LaScAg2F8 (I4/mmm)

LaScAg2F8 was derived from LaAgF4 (P4/mmm; itself a constructed crystal) by replacing 50% of the La by Sc in an ordered pattern.

Method
Structure relaxed by r2SCAN in our DFT code. Also run on that structure: the hybrid HSE06 (our DFT code). Relaxed separately: PBEsol (our DFT code) and the machine-learned potential SevenNet-0.

Computing times, on virtual CPUs of a shared AMD EPYC server
Method | k-points | One run
r2SCAN (our DFT code) | 5×5×5 | 26 s on 1 CPU
PBEsol (our DFT code) | 5×5×5 | 18 s on 1 CPU
MS1 (VASP) | 5×5×5 | not given
r2SCAN+D3(BJ)-ATM (our DFT code) | 5×5×5 | 17 s on 1 CPU
SOGGA11-X (VASP) | 3×3×3 | not given
HSE06 (our DFT code) | 3×3×3 | 44 s on 1 CPU
HSE06+BSE (VASP) | 4×4×4 | not given
SevenNet-0 | n/a | under 1 s on 1 CPU
One run is the wall time to compute the 12-atom cell from scratch, at fixed geometry with those k-points, plus any analysis of its bands, orbitals and charges, which differs between methods. The time of a method with +BSE in its name includes its semilocal bands and screening, but not the run whose gap it borrows.

A machine-learned potential finds that this structure, once disturbed, distorts and gains at least 26 meV per atom.

Structure
data_LaScAg2F8
_symmetry_space_group_name_H-M 'I4/mmm'
_symmetry_Int_Tables_number 139
_cell_length_a 5.452
_cell_length_b 5.452
_cell_length_c 11.5
_cell_angle_alpha 90
_cell_angle_beta 90
_cell_angle_gamma 90
loop_
_atom_site_label
_atom_site_fract_x
_atom_site_fract_y
_atom_site_fract_z
F1 0.2691 0.2691 0.108
Ag1 0 0.5 0.25
Sc1 0 0 0.5
La1 0 0 0

La has 8 F at 2.42 Å; Sc has 8 F at 2.17 Å; Ag has 8 F at 2.53 Å.

Properties
Property | r2SCAN | HSE06 | PBEsol | SevenNet-0
Band gap (eV) | 3.19 | 4.77 | 2.59 | n/a
Formation energy (eV/atom) | −3.238 | n/a | −2.920 | −2.948
Volume per atom (Å³) | 14.25 | n/a | 14.05 | 14.80
Mean static permittivity | 11.3 | n/a | 12.9 | n/a
Bulk modulus (GPa) | n/a | n/a | 86 | 64
Harmonic-mean electron mass (m_e) | 0.608 | n/a | 0.580 | n/a

In r2SCAN the gap is nearly direct in this ordered cell; the valence edge is mainly Ag d. SOGGA11-X typically makes a semiconductor's gap 1.6 eV too wide. The hybrid SOGGA11-X in the program VASP disagrees on the band gap, giving 6.82 eV.

Stability
At 0 K, r2SCAN finds it unstable, with imaginary vibration at the zone centre (down to 66i cm⁻¹).